Relaxed structures: Fm-3m Pt(110) on P42/nmc Nb4O5(100)

3 cells of Pt(110) on 1 of Nb4O5(100), with [1-1-2] along [001]; the film is strained by −0.4% and −2.5% in the plane and +2.6% along its normal. The learned potential PET-MAD placed the film on the substrate, for up to three pairs of terminations. DFT then relaxed up to 6 Å on each side of the interface, with the rest of the substrate held and the rest of the film rigid, and the same atoms of each slab alone.

The interface (Nb16O20Pt27), relaxed in r2SCAN+rVV10:
63
Lattice="4.8001 0 0 0 6.6448 0 0 0 38.4" pbc="T T F"
O 4.723 1.556 6.694
O 4.726 5.09 6.689
Nb 3.835 3.324 7.02
O 2.402 1.931 7.162
O 2.403 4.71 7.167
Nb 3.421 0 7.292
Nb 1.032 1.339 8.511
Nb 1.031 5.304 8.511
O 0.034 3.32 8.637
Nb 3.414 0.003 9.905
O 2.407 1.884 9.988
O 2.407 4.763 9.989
O 0.012 1.435 10.448
O 0.011 5.211 10.447
Nb 3.792 3.323 10.584
O 2.4 0 11.883
Nb 1.415 1.964 11.883
Nb 1.415 4.681 11.883
Nb 3.816 3.322 13.241
O 0 1.418 13.3
O 0 5.227 13.3
Nb 3.38 0.011 13.829
O 2.395 1.905 13.772
O 2.407 4.734 13.77
Nb 1.026 1.397 15.236
Nb 1.018 5.3 15.217
O 4.749 3.279 15.301
O 2.486 1.987 16.478
O 2.434 4.692 16.538
Nb 3.357 6.642 16.55
O 4.753 5.217 16.929
Nb 3.769 3.382 17.106
O 0.013 1.44 17.197
O 2.045 0.044 18.261
Nb 0.74 1.349 19.096
Pt 0.311 3.927 19.333
Nb 2.581 5.395 19.595
Pt 2.784 2.771 19.792
Pt 4.72 6.254 20.742
Pt 2.425 0.644 21.361
Pt 4.735 2.28 21.692
Pt 1.575 4.523 21.846
Pt 3.899 4.657 23.144
Pt 0.645 0.217 23.331
Pt 2.298 2.45 23.306
Pt 3.084 0.212 24.624
Pt 4.669 2.463 24.66
Pt 1.475 4.677 24.664
Pt 0.683 0.238 26.099
Pt 2.284 2.453 26.099
Pt 3.884 4.668 26.099
Pt 3.083 0.238 27.501
Pt 4.683 2.453 27.501
Pt 1.483 4.668 27.501
Pt 0.684 0.238 28.929
Pt 2.284 2.453 28.929
Pt 3.884 4.668 28.929
Pt 3.086 0.235 30.432
Pt 4.686 2.45 30.432
Pt 1.486 4.665 30.432
Pt 0.688 0.236 31.672
Pt 2.288 2.451 31.672
Pt 3.888 4.666 31.672

The strained slab of Fm-3m Pt(110) alone (Pt27), relaxed in r2SCAN+rVV10:
27
Lattice="4.8001 0 0 0 6.6448 0 0 0 25.6" pbc="T T F"
Pt 0.592 0.255 7.26
Pt 2.192 2.47 7.26
Pt 3.792 4.685 7.26
Pt 2.992 0.255 8.489
Pt 4.592 2.47 8.489
Pt 1.392 4.685 8.489
Pt 0.591 0.255 10
Pt 2.191 2.47 10
Pt 3.791 4.685 10
Pt 2.991 0.255 11.377
Pt 4.591 2.47 11.377
Pt 1.391 4.685 11.377
Pt 0.591 0.255 12.806
Pt 2.191 2.47 12.806
Pt 3.791 4.685 12.806
Pt 2.99 0.255 14.209
Pt 4.59 2.47 14.209
Pt 1.39 4.685 14.209
Pt 0.591 0.255 15.637
Pt 2.191 2.47 15.637
Pt 3.791 4.685 15.637
Pt 2.993 0.253 17.139
Pt 4.593 2.467 17.139
Pt 1.393 4.682 17.139
Pt 0.595 0.253 18.38
Pt 2.195 2.468 18.38
Pt 3.795 4.683 18.38
